Relaxed structures from a DFT study of these cases:
- cleavage on the (111) plane of Si (Fd-3m)
- the (111) surface of Si (Fd-3m); cut between atomic planes 2.36 Å apart

They can include metastable forms, forms that only their symmetry keeps from distorting, and reference structures, such as a clean host or a free molecule. Many lattices were held, and may come from another functional. Learned potentials proposed many of the starting structures, and made any amorphous part.

A slab (18 Si atoms), relaxed in r2SCAN with the first 6 atoms held:
18
Lattice="3.8467 0 0 1.9233 3.3313 0 0 0 38.4" pbc="T T F"
Si 1.923 1.11 15.672
Si 3.847 2.221 16.458
Si 3.847 2.221 18.813
Si 0 0 19.598
Si 0 0 21.954
Si 1.923 1.11 22.739
Si 1.923 1.11 6.414
Si 3.847 2.221 7.027
Si 3.847 2.221 9.406
Si 0 0 10.172
Si 0 0 12.534
Si 1.923 1.11 13.316
Si 1.923 1.11 25.096
Si 3.847 2.221 25.877
Si 3.847 2.221 28.24
Si 0 0 29.006
Si 0 0 31.385
Si 1.923 1.11 31.997

A slab (18 Si atoms, net moment 2 μB), relaxed in r2SCAN with the first 6 atoms held:
18
Lattice="3.8467 0 0 1.9233 3.3313 0 0 0 38.4" pbc="T T F"
Si 1.923 1.111 15.672
Si 3.846 2.221 16.457
Si 3.846 2.221 18.813
Si 3.846 0 19.598
Si 3.846 0 21.954
Si 1.923 1.111 22.739
Si 1.923 1.111 6.33
Si 3.846 2.221 7.023
Si 3.846 2.221 9.401
Si 3.846 0 10.177
Si 3.846 0 12.535
Si 1.923 1.111 13.317
Si 1.923 1.111 25.094
Si 3.846 2.221 25.877
Si 3.846 2.221 28.234
Si 3.846 0 29.011
Si 3.846 0 31.388
Si 1.923 1.111 32.081

A slab (36 Si atoms, net moment 4 μB), relaxed in r2SCAN with the first 12 atoms held:
36
Lattice="3.8467 0 0 0 6.6626 0 0 0 38.4" pbc="T T F"
Si 1.923 1.11 15.672
Si 0 4.442 15.672
Si 0 2.221 16.458
Si 1.923 5.552 16.458
Si 0 2.221 18.813
Si 1.923 5.552 18.813
Si 0 0 19.598
Si 1.923 3.331 19.598
Si 0 0 21.954
Si 1.923 3.331 21.954
Si 1.923 1.11 22.739
Si 0 4.442 22.739
Si 1.923 1.11 6.33
Si 0 4.442 6.33
Si 0 2.221 7.021
Si 1.923 5.552 7.021
Si 0 2.221 9.399
Si 1.923 5.552 9.399
Si 0 0 10.175
Si 1.923 3.331 10.175
Si 0 0 12.533
Si 1.923 3.331 12.533
Si 1.923 1.11 13.317
Si 0 4.442 13.317
Si 1.923 1.11 25.095
Si 0 4.442 25.095
Si 0 2.221 25.879
Si 1.923 5.552 25.879
Si 0 2.221 28.237
Si 1.923 5.552 28.237
Si 0 0 29.012
Si 1.923 3.331 29.012
Si 0 0 31.391
Si 1.923 3.331 31.391
Si 1.923 1.11 32.081
Si 0 4.442 32.081

A slab (72 Si atoms, net moment 8 μB), relaxed in r2SCAN with the first 24 atoms held:
72
Lattice="7.6933 0 0 3.8467 6.6626 0 0 0 38.4" pbc="T T F"
Si 1.923 1.11 15.672
Si 5.77 1.11 15.672
Si 3.847 4.442 15.672
Si 7.693 4.442 15.672
Si 3.847 2.221 16.458
Si 7.693 2.221 16.458
Si 5.77 5.552 16.458
Si 9.617 5.552 16.458
Si 3.847 2.221 18.813
Si 7.693 2.221 18.813
Si 5.77 5.552 18.813
Si 9.617 5.552 18.813
Si 0 0 19.598
Si 3.847 0 19.598
Si 1.923 3.331 19.598
Si 5.77 3.331 19.598
Si 0 0 21.954
Si 3.847 0 21.954
Si 1.923 3.331 21.954
Si 5.77 3.331 21.954
Si 1.923 1.11 22.739
Si 5.77 1.11 22.739
Si 3.847 4.442 22.739
Si 7.693 4.442 22.739
Si 1.923 1.11 6.33
Si 5.77 1.11 6.33
Si 3.847 4.442 6.33
Si 7.693 4.442 6.33
Si 3.847 2.221 7.021
Si 7.693 2.221 7.021
Si 5.77 5.552 7.021
Si 9.617 5.552 7.021
Si 3.847 2.221 9.399
Si 7.693 2.221 9.399
Si 5.77 5.552 9.399
Si 9.617 5.552 9.399
Si 0 0 10.175
Si 3.847 0 10.175
Si 1.923 3.331 10.175
Si 5.77 3.331 10.175
Si 0 0 12.533
Si 3.847 0 12.533
Si 1.923 3.331 12.533
Si 5.77 3.331 12.533
Si 1.923 1.11 13.317
Si 5.77 1.11 13.317
Si 3.847 4.442 13.317
Si 7.693 4.442 13.317
Si 1.923 1.11 25.095
Si 5.77 1.11 25.095
Si 3.847 4.442 25.095
Si 7.693 4.442 25.095
Si 3.847 2.221 25.879
Si 7.693 2.221 25.879
Si 5.77 5.552 25.879
Si 9.617 5.552 25.879
Si 3.847 2.221 28.237
Si 7.693 2.221 28.237
Si 5.77 5.552 28.237
Si 9.617 5.552 28.237
Si 0 0 29.012
Si 3.847 0 29.012
Si 1.923 3.331 29.012
Si 5.77 3.331 29.012
Si 0 0 31.391
Si 3.847 0 31.391
Si 1.923 3.331 31.391
Si 5.77 3.331 31.391
Si 1.923 1.11 32.081
Si 5.77 1.11 32.081
Si 3.847 4.442 32.081
Si 7.693 4.442 32.081

A slab (72 Si atoms), relaxed in r2SCAN with the first 16 atoms held:
72
Lattice="7.6933 0 0 3.8467 6.6626 0 0 0 40.8" pbc="T T F"
Si 1.923 1.11 18.028
Si 5.77 1.11 18.028
Si 3.847 4.442 18.028
Si 7.693 4.442 18.028
Si 3.847 2.221 18.813
Si 7.693 2.221 18.813
Si 5.77 5.552 18.813
Si 9.617 5.552 18.813
Si 3.847 2.221 21.169
Si 7.693 2.221 21.169
Si 5.77 5.552 21.169
Si 9.617 5.552 21.169
Si 0 0 21.954
Si 3.847 0 21.954
Si 1.923 3.331 21.954
Si 5.77 3.331 21.954
Si 5.77 5.552 7.446
Si 5.77 1.11 8.133
Si 1.923 1 8.728
Si 3.943 4.497 8.728
Si 7.597 4.497 8.728
Si 3.971 2.149 9.239
Si 7.57 2.149 9.239
Si 9.617 5.695 9.239
Si 5.77 5.552 9.848
Si 3.84 2.225 11.644
Si 7.7 2.225 11.644
Si 9.617 5.545 11.644
Si 5.77 5.552 12.12
Si 3.912 0.038 12.549
Si 7.629 0.037 12.549
Si 1.924 3.331 12.462
Si 5.77 3.257 12.549
Si 1.923 3.331 14.838
Si 3.867 0.012 14.905
Si 7.673 0.012 14.905
Si 5.77 3.308 14.905
Si 1.923 1.118 15.66
Si 5.77 1.11 15.708
Si 3.84 4.438 15.66
Si 7.7 4.438 15.66
Si 0 0.001 24.298
Si 3.846 0 24.316
Si 5.771 3.331 24.311
Si 9.616 3.331 24.311
Si 1.915 1.108 25.091
Si 5.778 1.107 25.091
Si 3.846 4.449 25.085
Si 7.693 4.44 25.099
Si 1.906 1.104 27.447
Si 5.787 1.104 27.447
Si 3.846 4.456 27.437
Si 7.693 4.437 27.458
Si 3.847 2.22 28.146
Si 5.773 5.549 28.245
Si 9.613 5.549 28.245
Si 7.693 2.226 28.275
Si 3.846 2.227 30.477
Si 5.765 5.548 30.61
Si 9.621 5.548 30.611
Si 7.693 2.223 30.653
Si 3.846 0.033 31.329
Si 1.963 3.317 31.375
Si 5.73 3.318 31.374
Si 3.846 6.655 31.384
Si 3.843 0.655 33.613
Si 2.538 3.061 33.661
Si 5.157 3.068 33.662
Si 3.842 6.488 33.725
Si 1.801 1.065 34.578
Si 5.885 1.067 34.577
Si 3.846 4.489 35.016

A slab (36 Si atoms), relaxed in r2SCAN with the first 12 atoms held:
36
Lattice="3.8467 0 0 0 6.6626 0 0 0 38.4" pbc="T T F"
Si 1.921 1.112 15.672
Si 3.845 4.443 15.672
Si 3.845 2.222 16.458
Si 1.921 5.554 16.458
Si 3.845 2.222 18.813
Si 1.921 5.554 18.813
Si 3.845 0.002 19.598
Si 1.921 3.333 19.598
Si 3.845 0.002 21.954
Si 1.921 3.333 21.954
Si 1.921 1.112 22.739
Si 3.845 4.443 22.739
Si 1.921 4.455 5.886
Si 3.845 3.328 6.366
Si 3.845 1.147 7.128
Si 1.921 6.429 7.196
Si 3.845 2.127 9.336
Si 1.921 5.632 9.44
Si 1.921 3.322 10.023
Si 3.845 6.648 10.326
Si 1.921 3.332 12.439
Si 3.845 6.657 12.632
Si 1.921 1.135 13.33
Si 3.845 4.412 13.302
Si 1.921 1.089 25.082
Si 3.845 4.475 25.11
Si 3.845 2.23 25.78
Si 1.921 5.555 25.972
Si 3.845 2.238 28.086
Si 1.921 5.565 28.389
Si 1.921 3.254 28.972
Si 3.845 0.097 29.076
Si 1.921 2.457 31.216
Si 3.845 1.077 31.284
Si 3.845 5.559 32.045
Si 1.921 4.431 32.525
